Relaxed structures from a DFT study of these cases:
- Mo(CO)6 adsorbed on a full inhibitor layer of CF3COOH (bound by CF3COOH + OH* → C2O2F3* + H2O; 3.4 per nm²) on amorphous SiO2 with 4.1 OH per nm²
- the reaction [C2F3O2]* + Mo(CO)6 → [C2F3O2]Mo(CO)5* + CO at a full inhibitor layer of CF3COOH (bound by CF3COOH + OH* → C2O2F3* + H2O; 3.4 per nm²) on amorphous SiO2 with 4.1 OH per nm²
- the reaction Mo(CO)6 → Mo(CO)5* + CO at a full inhibitor layer of CF3COOH (bound by CF3COOH + OH* → C2O2F3* + H2O; 3.4 per nm²) on amorphous SiO2 with 4.1 OH per nm²
- Mo(CO)6 adsorbed on a full inhibitor layer of CF3COOH (bound by CF3COOH + OH* → C2O2F3* + H2O; 3.4 per nm²), less one molecule per cell, on amorphous SiO2 with 4.1 OH per nm²
- the reaction Mo(CO)6 → Mo(CO)5* + CO at a full inhibitor layer of CF3COOH (bound by CF3COOH + OH* → C2O2F3* + H2O; 3.4 per nm²), less one molecule per cell, on amorphous SiO2 with 4.1 OH per nm²
- the reaction [C2F3O2]* + Mo(CO)6 → [C2F3O2]Mo(CO)5* + CO at a full inhibitor layer of CF3COOH (bound by CF3COOH + OH* → C2O2F3* + H2O; 3.4 per nm²), less one molecule per cell, on amorphous SiO2 with 4.1 OH per nm²

They can include metastable forms and reference structures, such as a clean host or a free molecule. Learned potentials proposed many of the starting structures, and made any amorphous part.

A slab (C8F12H8O64Si29), relaxed in r2SCAN+rVV10 with the first 34 atoms held:
121
Lattice="12.0481 0 0 -0.1842 12.0409 0 0 0 27.5" pbc="T T F"
H 6.495 8.504 6
H 1.397 2.37 6.221
H 5.891 4.253 6.189
H 11.44 11.547 6.235
O 0.269 11.591 6.618
O 0.771 2.226 6.933
O 8.161 3.645 7.092
H 10.633 4.226 7.212
Si 6.606 3.958 7.436
Si 6.571 8.685 7.449
Si 0.771 0.764 7.654
O 7.192 10.182 7.743
H 2.94 4.14 7.884
Si 9.444 3.98 8.027
O 5.941 2.668 8.148
O 7.549 7.546 8.092
O 5.076 8.57 8.086
O 2.237 0.405 8.21
O 6.488 5.182 8.481
O 9.145 0.083 8.704
O 11.695 0.874 8.784
O 9.067 5.368 8.81
O 3.884 10.753 8.875
O 9.703 2.679 8.951
Si 7.654 6.183 8.968
Si 7.948 10.878 9
Si 3.326 0.06 9.347
Si 10.2 1.178 9.301
Si 4.285 9.267 9.312
O 8.806 9.659 9.647
O 2.968 8.441 9.835
O 6.863 11.426 10.101
O 5.329 9.28 10.562
O 2.308 11.819 10.685
Si 3.008 4.298 9.33
O 3.011 5.894 9.458
O 4.472 1.163 9.657
Si 5.355 2.517 9.657
O 4.377 3.747 9.989
O 1.799 3.594 10.153
O 7.318 6.453 10.52
Si 2.847 7.02 10.574
O 6.546 2.633 10.763
O 10.34 1.105 10.908
Si 9.199 9.492 11.216
O 1.407 6.762 11.285
O 10.681 10.025 11.487
O 11.747 3.277 11.585
O 4.134 7.031 11.576
Si 1.321 3.312 11.68
O 9.024 7.976 11.731
Si 7.092 11.487 11.715
O 9.048 3.174 11.776
Si 10.465 2.367 11.93
Si 7.687 7.089 11.946
Si 4.974 8.393 11.92
Si 7.6 2.457 11.971
Si 2.012 0.285 12.141
O 7.918 0.878 12.086
O 8.169 10.365 12.09
O 1.977 1.92 12.218
O 0.318 11.821 12.328
O 6.415 7.936 12.515
O 1.74 4.572 12.643
O 5.85 11.301 12.731
Si 1.218 6.113 12.771
Si 11.412 10.628 12.796
O 4.013 9.237 12.897
O 8.051 5.937 13.014
O 2.777 11.597 13.228
O 10.737 1.82 13.426
O 7.042 2.866 13.449
O 11.754 6.069 13.413
O 0.2 9.378 13.378
O 1.941 7.254 13.68
O 10.314 11.261 13.84
Si 3.377 10.284 13.968
Si 10.198 0.697 14.439
Si 1.153 8.511 14.359
Si 5.933 11.343 14.389
Si 8.615 5.657 14.484
O 9.251 4.187 14.581
F 4.608 5.737 14.553
O 6.143 0.85 14.841
O 8.708 1.151 14.843
Si 7.305 1.94 14.758
Si 11.319 6.525 14.917
O 2.284 9.514 14.891
O 9.723 6.749 14.956
O 7.237 10.604 14.961
O 4.561 10.728 14.953
H 7.196 9.649 15.103
O 0.955 0.05 15.307
O 0.108 7.819 15.413
H 9.494 3.864 15.473
O 7.285 5.71 15.498
O 6.727 7.892 15.494
O 1.767 5.152 15.607
C 6.442 6.733 15.587
C 4.984 6.241 15.74
O 10.953 0.751 15.926
O 11.609 5.305 16.038
C 0.12 0.261 16.14
O 7.071 2.837 16.14
F 4.179 7.247 16.054
C 0.798 4.865 16.249
F 4.878 5.286 16.663
F 1.117 2.644 16.897
C 7.863 3.205 17.121
O 9.062 3.329 17.086
C 0.901 3.868 17.423
C 0.148 11.925 17.622
F 11.744 10.666 17.783
F 1.437 11.952 17.935
F 11.858 3.82 18.173
F 1.945 4.178 18.187
F 5.841 3.116 18.408
C 7.094 3.555 18.418
F 11.711 0.676 18.457
F 7.082 4.89 18.558
F 7.729 3.028 19.464

A slab (C14F12H8MoO70Si29), relaxed in r2SCAN+rVV10 with the first 34 atoms held:
134
Lattice="12.0481 0 0 -0.1842 12.0409 0 0 0 30" pbc="T T F"
H 6.495 8.504 6
H 1.397 2.37 6.221
H 5.891 4.253 6.189
H 11.44 11.547 6.235
O 0.269 11.591 6.618
O 0.771 2.226 6.933
O 8.161 3.645 7.092
H 10.633 4.226 7.212
Si 6.606 3.958 7.436
Si 6.571 8.685 7.449
Si 0.771 0.764 7.654
O 7.192 10.182 7.744
H 2.94 4.14 7.884
Si 9.444 3.98 8.027
O 5.941 2.668 8.148
O 7.549 7.546 8.092
O 5.076 8.57 8.086
O 2.237 0.405 8.21
O 6.488 5.182 8.481
O 9.145 0.083 8.704
O 11.695 0.874 8.784
O 9.067 5.368 8.81
O 3.884 10.753 8.875
O 9.703 2.679 8.951
Si 7.654 6.183 8.968
Si 7.948 10.878 9.001
Si 3.326 0.06 9.346
Si 10.2 1.178 9.301
Si 4.285 9.267 9.312
O 8.806 9.659 9.647
O 2.968 8.441 9.835
O 6.863 11.426 10.101
O 5.329 9.28 10.562
O 2.308 11.819 10.685
Si 3.007 4.304 9.33
O 3.02 5.899 9.463
O 4.472 1.162 9.66
Si 5.354 2.518 9.656
O 4.372 3.744 9.989
O 1.791 3.612 10.151
O 7.327 6.454 10.519
Si 2.846 7.023 10.581
O 6.548 2.64 10.756
O 10.341 1.103 10.909
Si 9.208 9.498 11.216
O 1.408 6.763 11.294
O 10.684 10.051 11.489
O 11.745 3.276 11.583
O 4.131 7.041 11.588
Si 1.317 3.32 11.676
O 9.039 7.98 11.729
Si 7.09 11.484 11.712
O 9.047 3.168 11.782
Si 10.465 2.362 11.935
Si 7.703 7.089 11.944
Si 4.987 8.394 11.919
Si 7.594 2.461 11.972
Si 2.03 0.292 12.145
O 7.899 0.878 12.081
O 8.172 10.368 12.089
O 1.991 1.926 12.195
O 0.346 11.825 12.378
O 6.432 7.946 12.493
O 1.739 4.572 12.65
O 5.844 11.279 12.731
Si 1.213 6.114 12.781
Si 11.419 10.63 12.809
O 4.045 9.252 12.908
O 8.046 5.933 13.011
O 2.816 11.627 13.245
O 10.75 1.811 13.424
O 7.025 2.873 13.441
O 11.757 6.067 13.43
O 0.214 9.369 13.356
O 1.945 7.247 13.693
O 10.331 11.261 13.86
Si 3.388 10.288 13.964
Si 10.198 0.702 14.447
Si 1.15 8.509 14.359
Si 5.967 11.334 14.379
F 4.583 5.677 14.528
Si 8.607 5.667 14.489
O 9.248 4.202 14.599
O 6.148 0.836 14.82
O 8.693 1.149 14.793
Si 7.298 1.95 14.752
O 3.869 2.829 14.755
Si 11.303 6.541 14.928
O 9.708 6.778 14.93
O 2.291 9.522 14.867
O 7.264 10.576 14.93
C 2.77 2.681 14.962
H 7.241 9.611 15.009
O 4.582 10.712 14.994
O 6.656 7.878 15.262
O 0.092 7.843 15.405
H 9.469 3.866 15.495
O 7.277 5.73 15.504
C 6.407 6.729 15.499
C 4.959 6.224 15.7
O 0.704 11.886 15.702
O 1.75 5.295 15.846
O 10.898 0.782 15.942
F 4.141 7.235 15.973
O 7.07 2.841 16.126
O 11.559 5.35 16.071
C 11.998 0.174 16.369
C 0.747 4.997 16.428
F 4.866 5.307 16.652
C 7.87 3.144 17.132
O 9.065 3.286 17.082
F 0.327 2.874 17.336
C 3.774 0.504 17.473
Mo 4.589 10.758 17.527
O 3.253 1.517 17.585
C 6.341 11.775 17.615
C 0.733 4.109 17.689
C 2.844 9.676 17.658
O 7.505 0.32 17.764
O 1.91 9.044 17.845
C 5.598 9.021 17.853
F 11.165 10.637 17.949
C 11.695 11.872 17.874
F 1.947 4.03 18.208
O 6.14 8.06 18.173
F 5.881 2.879 18.437
C 7.098 3.418 18.444
F 11.09 0.667 18.536
F 0.843 11.853 18.455
F 11.94 4.58 18.606
F 6.975 4.748 18.579
F 7.78 2.947 19.479
C 4.526 10.921 19.462
O 4.482 11.027 20.607

A slab (C13F12H8MoO69Si29), relaxed in r2SCAN+rVV10 with the first 34 atoms held:
132
Lattice="12.0481 0 0 -0.1842 12.0409 0 0 0 30" pbc="T T F"
H 6.495 8.504 6
H 1.397 2.37 6.221
H 5.891 4.253 6.189
H 11.44 11.547 6.235
O 0.269 11.591 6.618
O 0.771 2.226 6.933
O 8.161 3.645 7.092
H 10.633 4.226 7.212
Si 6.606 3.958 7.436
Si 6.571 8.685 7.449
Si 0.771 0.764 7.654
O 7.192 10.182 7.744
H 2.94 4.14 7.884
Si 9.444 3.98 8.027
O 5.941 2.668 8.148
O 7.549 7.546 8.092
O 5.076 8.57 8.086
O 2.237 0.405 8.21
O 6.488 5.182 8.481
O 9.145 0.083 8.704
O 11.695 0.874 8.784
O 9.067 5.368 8.81
O 3.884 10.753 8.875
O 9.703 2.679 8.951
Si 7.654 6.183 8.968
Si 7.948 10.878 9.001
Si 3.326 0.06 9.346
Si 10.2 1.178 9.301
Si 4.285 9.267 9.312
O 8.806 9.659 9.647
O 2.968 8.441 9.835
O 6.863 11.426 10.101
O 5.329 9.28 10.562
O 2.308 11.819 10.685
Si 3.005 4.3 9.331
O 3.011 5.896 9.463
O 4.471 1.163 9.661
Si 5.353 2.519 9.655
O 4.375 3.747 9.988
O 1.798 3.597 10.156
O 7.33 6.454 10.521
Si 2.845 7.021 10.58
O 6.552 2.644 10.748
O 10.34 1.101 10.909
Si 9.209 9.5 11.216
O 1.409 6.763 11.296
O 10.687 10.051 11.489
O 11.751 3.268 11.59
O 4.135 7.035 11.581
Si 1.324 3.314 11.684
O 9.038 7.982 11.73
Si 7.091 11.486 11.711
O 9.051 3.169 11.78
Si 10.467 2.36 11.937
Si 7.705 7.089 11.946
Si 4.989 8.389 11.915
Si 7.595 2.467 11.965
Si 2.031 0.291 12.148
O 7.893 0.883 12.081
O 8.175 10.372 12.089
O 1.993 1.923 12.218
O 0.346 11.822 12.384
O 6.432 7.943 12.497
O 1.741 4.571 12.65
O 5.843 11.275 12.724
Si 1.216 6.111 12.783
Si 11.414 10.63 12.813
O 4.042 9.243 12.902
O 8.052 5.938 13.018
O 2.816 11.619 13.242
O 10.741 1.809 13.429
O 7.021 2.891 13.429
O 11.757 6.067 13.427
O 0.201 9.367 13.368
O 1.946 7.249 13.691
O 10.317 11.261 13.855
Si 3.388 10.28 13.956
Si 10.176 0.698 14.443
Si 1.149 8.507 14.36
Si 5.961 11.347 14.37
Si 8.606 5.672 14.499
O 9.234 4.202 14.61
F 4.606 5.629 14.59
Si 7.282 1.964 14.738
O 6.12 0.859 14.786
O 8.671 1.153 14.783
Si 11.31 6.533 14.929
O 9.716 6.773 14.942
O 2.291 9.519 14.863
O 7.262 10.607 14.936
H 7.239 9.645 15.04
O 4.584 10.707 14.98
O 6.666 7.906 15.312
O 0.103 7.83 15.413
H 9.449 3.864 15.507
O 7.277 5.75 15.512
C 6.411 6.755 15.526
O 1.752 5.182 15.722
C 4.965 6.246 15.731
O 0.645 11.853 15.707
O 10.857 0.783 15.949
F 4.135 7.264 15.941
O 7.047 2.85 16.114
O 11.578 5.336 16.064
C 11.963 0.193 16.381
C 0.767 4.932 16.356
F 4.87 5.383 16.733
O 3.261 1.684 16.794
C 3.737 0.673 17.031
C 7.841 3.146 17.127
O 9.037 3.278 17.087
F 0.475 2.777 17.197
Mo 4.486 10.927 17.464
C 0.787 4.026 17.603
C 2.733 9.866 17.626
C 6.264 11.882 17.593
O 7.452 0.376 17.774
O 1.806 9.232 17.843
C 5.45 9.191 17.902
C 11.72 12.005 17.912
F 1.992 4.009 18.148
F 11.271 10.753 18.109
O 5.981 8.224 18.218
F 1.07 0.07 18.449
F 5.832 2.926 18.412
C 7.064 3.429 18.435
F 11.083 0.804 18.531
F 11.945 4.404 18.514
F 6.979 4.761 18.581
C 4.315 11.273 19.372
F 7.722 2.93 19.471
O 4.206 11.491 20.497

A slab (C8F12H8O64Si29), relaxed in r2SCAN+rVV10 with the first 34 atoms held:
121
Lattice="12.0481 0 0 -0.1842 12.0409 0 0 0 27.5" pbc="T T F"
H 6.495 8.504 6
H 1.397 2.37 6.221
H 5.891 4.253 6.189
H 11.44 11.547 6.235
O 0.269 11.591 6.618
O 0.771 2.226 6.933
O 8.161 3.645 7.092
H 10.633 4.226 7.212
Si 6.606 3.958 7.436
Si 6.571 8.685 7.449
Si 0.771 0.764 7.654
O 7.192 10.182 7.743
H 2.94 4.14 7.884
Si 9.444 3.98 8.027
O 5.941 2.668 8.148
O 7.549 7.546 8.092
O 5.076 8.57 8.086
O 2.237 0.405 8.21
O 6.488 5.182 8.481
O 9.145 0.083 8.704
O 11.695 0.874 8.784
O 9.067 5.368 8.81
O 3.884 10.753 8.875
O 9.703 2.679 8.951
Si 7.654 6.183 8.968
Si 7.948 10.878 9
Si 3.326 0.06 9.347
Si 10.2 1.178 9.301
Si 4.285 9.267 9.312
O 8.806 9.659 9.647
O 2.968 8.441 9.835
O 6.863 11.426 10.101
O 5.329 9.28 10.562
O 2.308 11.819 10.685
Si 3.003 4.3 9.332
O 2.989 5.895 9.469
O 4.471 1.167 9.658
Si 5.356 2.52 9.661
O 4.375 3.751 9.985
O 1.796 3.601 10.162
O 7.309 6.462 10.514
Si 2.848 7.026 10.583
O 6.54 2.645 10.777
O 10.337 1.09 10.908
Si 9.198 9.49 11.215
O 1.411 6.799 11.313
O 10.685 10.017 11.475
O 11.737 3.269 11.576
O 4.139 7.028 11.576
Si 1.312 3.311 11.684
O 9.021 7.973 11.729
Si 7.091 11.486 11.717
O 9.047 3.173 11.796
Si 10.459 2.352 11.918
Si 7.684 7.087 11.943
Si 4.976 8.394 11.921
Si 7.589 2.455 11.993
Si 2.018 0.288 12.143
O 7.919 0.879 12.069
O 8.176 10.369 12.088
O 1.979 1.925 12.219
O 0.321 11.826 12.309
O 6.415 7.936 12.517
O 1.697 4.578 12.658
O 5.85 11.299 12.733
Si 1.181 6.122 12.774
Si 11.427 10.623 12.774
O 3.997 9.225 12.893
O 8.04 5.914 12.989
O 2.78 11.593 13.224
O 0.236 9.372 13.335
O 10.721 1.862 13.441
O 11.708 6.103 13.391
O 7.052 2.853 13.476
O 1.914 7.192 13.763
O 10.351 11.27 13.827
Si 3.378 10.28 13.967
H 9.955 3.876 14.314
Si 10.206 0.693 14.441
Si 1.142 8.511 14.368
Si 5.939 11.336 14.397
Si 8.567 5.661 14.484
F 4.537 5.702 14.709
O 6.134 0.841 14.849
O 8.707 1.117 14.803
Si 7.308 1.925 14.8
O 9.159 4.188 14.755
Si 11.269 6.571 14.901
O 9.671 6.777 14.9
O 2.273 9.519 14.889
O 7.248 10.593 14.941
O 4.565 10.709 14.95
H 7.196 9.65 15.145
O 1.051 0.461 15.195
O 7.219 5.72 15.446
O 0.051 7.865 15.399
O 6.754 7.921 15.492
C 6.43 6.772 15.582
C 4.968 6.333 15.815
O 10.984 0.755 15.911
O 11.662 5.256 15.854
F 4.191 7.389 16.029
C 0.226 0.489 16.065
O 7.166 2.885 16.142
F 4.867 5.499 16.847
C 11.281 5.215 17.139
F 0.471 3.169 17.173
C 7.444 2.395 17.36
C 0.575 0.113 17.522
F 10.37 3.09 17.488
O 7.739 1.269 17.62
F 0.27 10.818 17.626
C 11.481 3.807 17.736
F 1.829 0.449 17.8
O 10.787 6.111 17.752
F 7.851 4.65 18.039
F 11.812 0.677 18.412
C 7.306 3.491 18.438
F 6.006 3.705 18.688
F 11.669 3.866 19.041
F 7.899 3.112 19.561

A slab (C8F12H8O64Si29), relaxed in r2SCAN+rVV10 with the first 34 atoms held:
121
Lattice="12.0481 0 0 -0.1842 12.0409 0 0 0 27.5" pbc="T T F"
H 6.495 8.504 6
H 1.397 2.37 6.221
H 5.891 4.253 6.189
H 11.44 11.547 6.235
O 0.269 11.591 6.618
O 0.771 2.226 6.933
O 8.161 3.645 7.092
H 10.633 4.226 7.212
Si 6.606 3.958 7.436
Si 6.571 8.685 7.449
Si 0.771 0.764 7.654
O 7.192 10.182 7.743
H 2.94 4.14 7.884
Si 9.444 3.98 8.027
O 5.941 2.668 8.148
O 7.549 7.546 8.092
O 5.076 8.57 8.086
O 2.237 0.405 8.21
O 6.488 5.182 8.481
O 9.145 0.083 8.704
O 11.695 0.874 8.784
O 9.067 5.368 8.81
O 3.884 10.753 8.875
O 9.703 2.679 8.951
Si 7.654 6.183 8.968
Si 7.948 10.878 9
Si 3.326 0.06 9.347
Si 10.2 1.178 9.301
Si 4.285 9.267 9.312
O 8.806 9.659 9.647
O 2.968 8.441 9.835
O 6.863 11.426 10.101
O 5.329 9.28 10.562
O 2.308 11.819 10.685
Si 3.006 4.297 9.331
O 2.989 5.892 9.472
O 4.468 1.167 9.658
Si 5.356 2.519 9.658
O 4.379 3.753 9.984
O 1.804 3.586 10.156
O 7.321 6.453 10.52
Si 2.846 7.026 10.581
O 6.539 2.637 10.77
O 10.338 1.101 10.903
Si 9.191 9.496 11.22
O 1.406 6.797 11.306
O 10.67 10.031 11.499
O 11.735 3.284 11.558
O 4.133 7.03 11.58
Si 1.307 3.305 11.675
O 9.024 7.977 11.733
Si 7.084 11.493 11.717
O 9.041 3.178 11.771
Si 10.456 2.37 11.912
Si 4.982 8.39 11.921
Si 7.595 2.457 11.98
Si 7.696 7.08 11.95
Si 2.008 0.28 12.14
O 7.924 0.88 12.07
O 8.153 10.361 12.092
O 1.963 1.917 12.225
O 0.315 11.819 12.33
O 6.416 7.918 12.518
O 1.708 4.57 12.647
O 5.838 11.329 12.733
Si 1.185 6.11 12.763
Si 11.42 10.619 12.805
O 4.018 9.231 12.899
O 8.081 5.921 13.005
O 2.764 11.589 13.232
O 0.236 9.359 13.334
O 10.753 1.813 13.394
O 11.715 6.081 13.389
O 7.044 2.861 13.457
O 1.913 7.177 13.757
O 10.337 11.25 13.866
Si 3.377 10.278 13.969
Si 10.21 0.701 14.418
Si 1.143 8.498 14.363
Si 5.927 11.37 14.396
Si 8.584 5.609 14.492
O 9.188 4.128 14.609
O 8.715 1.126 14.794
Si 7.322 1.943 14.779
O 6.135 0.873 14.859
Si 11.311 6.513 14.908
O 2.291 9.484 14.885
O 7.232 10.629 14.946
F 4.496 5.973 14.95
O 9.714 6.657 15.027
O 4.553 10.741 14.952
H 7.186 9.68 15.133
O 7.215 5.733 15.446
O 0.047 7.846 15.389
O 0.743 11.936 15.355
H 9.636 3.931 15.46
O 7.019 7.966 15.455
C 6.562 6.867 15.609
O 11.031 0.93 15.858
O 11.847 5.316 15.93
C 5.083 6.615 15.973
C 0.231 0.549 16.078
O 7.202 2.906 16.129
F 4.449 7.764 16.171
O 10.43 3.929 16.989
C 11.376 4.671 16.982
F 4.975 5.861 17.066
F 1.121 2.409 17.187
C 0.756 1.123 17.412
C 7.423 2.408 17.355
O 7.745 1.291 17.622
F 1.823 0.458 17.825
F 1.428 5.057 18.042
F 7.695 4.666 18.097
C 0.117 5.011 18.267
F 11.882 1.115 18.368
C 7.162 3.481 18.433
F 5.838 3.646 18.576
F 11.761 6.233 18.659
F 11.911 4.144 19.232
F 7.671 3.105 19.596

A slab (C14F12H8MoO70Si29), relaxed in r2SCAN+rVV10 with the first 34 atoms held:
134
Lattice="12.0481 0 0 -0.1842 12.0409 0 0 0 30" pbc="T T F"
H 6.495 8.504 6
H 1.397 2.37 6.221
H 5.891 4.253 6.189
H 11.44 11.547 6.235
O 0.269 11.591 6.618
O 0.771 2.226 6.933
O 8.161 3.645 7.092
H 10.633 4.226 7.212
Si 6.606 3.958 7.436
Si 6.571 8.685 7.449
Si 0.771 0.764 7.654
O 7.192 10.182 7.744
H 2.94 4.14 7.884
Si 9.444 3.98 8.027
O 5.941 2.668 8.148
O 7.549 7.546 8.092
O 5.076 8.57 8.086
O 2.237 0.405 8.21
O 6.488 5.182 8.481
O 9.145 0.083 8.704
O 11.695 0.874 8.784
O 9.067 5.368 8.81
O 3.884 10.753 8.875
O 9.703 2.679 8.951
Si 7.654 6.183 8.968
Si 7.948 10.878 9.001
Si 3.326 0.06 9.346
Si 10.2 1.178 9.301
Si 4.285 9.267 9.312
O 8.806 9.659 9.647
O 2.968 8.441 9.835
O 6.863 11.426 10.101
O 5.329 9.28 10.562
O 2.308 11.819 10.685
Si 3.004 4.299 9.332
O 2.979 5.893 9.477
O 4.469 1.168 9.657
Si 5.355 2.52 9.66
O 4.378 3.754 9.985
O 1.798 3.589 10.153
O 7.31 6.452 10.517
Si 2.84 7.028 10.588
O 6.539 2.639 10.777
O 10.339 1.092 10.908
Si 9.191 9.481 11.219
O 1.403 6.803 11.32
O 10.677 10.002 11.493
O 11.737 3.279 11.567
O 4.13 7.031 11.582
Si 1.313 3.311 11.676
O 9.01 7.964 11.732
Si 7.092 11.488 11.716
O 9.048 3.181 11.779
Si 10.46 2.36 11.908
Si 7.67 7.083 11.95
Si 4.969 8.398 11.921
Si 7.595 2.456 11.986
Si 2.009 0.283 12.141
O 7.926 0.879 12.077
O 8.17 10.365 12.089
O 1.964 1.921 12.218
O 0.316 11.81 12.296
O 6.408 7.944 12.51
O 1.713 4.577 12.645
O 5.846 11.311 12.727
Si 1.19 6.119 12.784
Si 11.421 10.617 12.787
O 3.995 9.234 12.891
O 7.998 5.914 13.013
O 2.776 11.594 13.221
O 10.709 1.882 13.435
O 11.731 6.072 13.426
O 0.226 9.37 13.363
O 7.078 2.86 13.475
O 1.926 7.195 13.763
O 10.351 11.29 13.831
Si 3.376 10.285 13.967
H 9.906 3.87 14.256
Si 10.225 0.713 14.449
Si 1.148 8.507 14.383
Si 5.939 11.343 14.389
Si 8.568 5.684 14.496
Si 7.324 1.929 14.789
C 3.621 2.941 14.813
O 9.162 4.208 14.764
O 6.155 0.845 14.852
O 8.732 1.138 14.852
Si 11.275 6.562 14.926
O 9.683 6.8 14.869
O 2.281 9.519 14.894
O 7.251 10.61 14.936
O 4.562 10.732 14.944
O 1.075 0.489 15.093
H 7.225 9.654 15.086
O 2.691 3.147 15.414
O 0.075 7.845 15.42
O 6.865 7.938 15.38
O 7.278 5.741 15.545
C 6.565 6.835 15.744
O 11.045 0.802 15.896
O 11.621 5.263 15.917
C 0.291 0.529 16
O 7.153 2.895 16.14
F 4.322 7.426 16.149
F 4.803 5.319 16.269
C 5.256 6.553 16.519
O 9.782 10.193 16.932
C 11.084 5.19 17.144
F 0.312 3.17 17.274
C 0.736 0.182 17.438
C 7.3 2.39 17.352
F 10.203 3.047 17.524
F 0.691 10.891 17.51
O 7.531 1.227 17.585
F 1.916 0.744 17.694
O 10.462 6.05 17.689
O 5.456 9.694 17.728
C 9.058 10.721 17.651
C 11.294 3.8 17.783
F 5.475 6.67 17.827
F 7.703 4.595 18.142
C 6.263 10.4 18.135
F 11.909 0.567 18.362
C 7.099 3.447 18.454
F 5.787 3.68 18.596
Mo 7.738 11.521 18.984
F 11.433 3.899 19.092
F 7.585 3.006 19.608
C 9.385 0.517 19.988
C 8.098 9.986 20.143
C 6.57 0.155 20.373
O 10.176 1.058 20.61
O 8.309 9.082 20.825
O 5.824 0.472 21.179

A slab (C13F12H8MoO69Si29), relaxed in r2SCAN+rVV10 with the first 34 atoms held:
132
Lattice="12.0481 0 0 -0.1842 12.0409 0 0 0 30" pbc="T T F"
H 6.495 8.504 6
H 1.397 2.37 6.221
H 5.891 4.253 6.189
H 11.44 11.547 6.235
O 0.269 11.591 6.618
O 0.771 2.226 6.933
O 8.161 3.645 7.092
H 10.633 4.226 7.212
Si 6.606 3.958 7.436
Si 6.571 8.685 7.449
Si 0.771 0.764 7.654
O 7.192 10.182 7.744
H 2.94 4.14 7.884
Si 9.444 3.98 8.027
O 5.941 2.668 8.148
O 7.549 7.546 8.092
O 5.076 8.57 8.086
O 2.237 0.405 8.21
O 6.488 5.182 8.481
O 9.145 0.083 8.704
O 11.695 0.874 8.784
O 9.067 5.368 8.81
O 3.884 10.753 8.875
O 9.703 2.679 8.951
Si 7.654 6.183 8.968
Si 7.948 10.878 9.001
Si 3.326 0.06 9.346
Si 10.2 1.178 9.301
Si 4.285 9.267 9.312
O 8.806 9.659 9.647
O 2.968 8.441 9.835
O 6.863 11.426 10.101
O 5.329 9.28 10.562
O 2.308 11.819 10.685
Si 3.004 4.3 9.332
O 2.984 5.894 9.475
O 4.47 1.168 9.657
Si 5.355 2.52 9.66
O 4.378 3.753 9.985
O 1.8 3.594 10.159
O 7.312 6.451 10.518
Si 2.842 7.027 10.586
O 6.54 2.64 10.777
O 10.338 1.09 10.908
Si 9.193 9.482 11.218
O 1.405 6.799 11.317
O 10.679 10.004 11.489
O 11.74 3.274 11.572
O 4.132 7.031 11.581
Si 1.316 3.31 11.682
O 9.012 7.965 11.732
Si 7.092 11.487 11.716
O 9.05 3.179 11.782
Si 10.462 2.356 11.91
Si 7.672 7.083 11.95
Si 4.97 8.398 11.921
Si 7.597 2.456 11.985
Si 2.01 0.284 12.141
O 7.924 0.879 12.078
O 8.17 10.365 12.089
O 1.971 1.921 12.219
O 0.315 11.816 12.297
O 6.41 7.944 12.508
O 1.709 4.577 12.652
O 5.845 11.31 12.726
Si 1.188 6.12 12.782
Si 11.424 10.618 12.784
O 3.998 9.232 12.894
O 8.002 5.916 13.014
O 2.774 11.589 13.219
O 10.708 1.876 13.438
O 11.725 6.082 13.416
O 0.231 9.372 13.357
O 7.076 2.862 13.473
O 1.923 7.196 13.762
O 10.349 11.283 13.828
Si 3.375 10.283 13.969
H 9.911 3.874 14.262
Si 10.223 0.705 14.449
Si 1.147 8.508 14.381
Si 5.933 11.348 14.388
Si 8.567 5.683 14.499
O 6.144 0.855 14.841
O 8.728 1.129 14.847
Si 7.325 1.928 14.786
O 9.16 4.206 14.764
Si 11.274 6.566 14.919
O 9.681 6.797 14.877
O 2.28 9.517 14.896
O 7.244 10.618 14.941
O 4.559 10.734 14.945
O 1.067 0.448 15.116
H 7.217 9.661 15.086
O 0.07 7.85 15.416
O 6.837 7.93 15.36
O 7.27 5.738 15.539
C 6.537 6.824 15.712
O 11.034 0.79 15.9
O 11.633 5.261 15.898
C 0.276 0.501 16.016
O 7.159 2.891 16.138
F 4.749 5.303 16.11
F 4.288 7.418 16.086
C 5.204 6.519 16.436
O 9.761 10.185 16.93
C 11.121 5.178 17.135
F 0.345 3.151 17.206
C 7.295 2.386 17.35
C 0.702 0.154 17.461
F 10.245 3.038 17.532
O 7.513 1.221 17.585
F 0.605 10.86 17.551
F 1.899 0.675 17.718
O 10.511 6.033 17.699
O 5.487 9.632 17.725
C 9.042 10.715 17.654
C 11.347 3.783 17.758
F 5.388 6.567 17.754
F 7.746 4.578 18.145
C 6.271 10.363 18.132
F 11.884 0.585 18.373
C 7.102 3.449 18.448
F 5.796 3.721 18.562
Mo 7.72 11.512 18.986
F 11.535 3.872 19.061
F 7.551 2.997 19.611
C 9.356 0.52 19.995
C 8.092 9.992 20.159
C 6.53 0.136 20.358
O 10.139 1.066 20.623
O 8.313 9.091 20.841
O 5.771 0.45 21.153
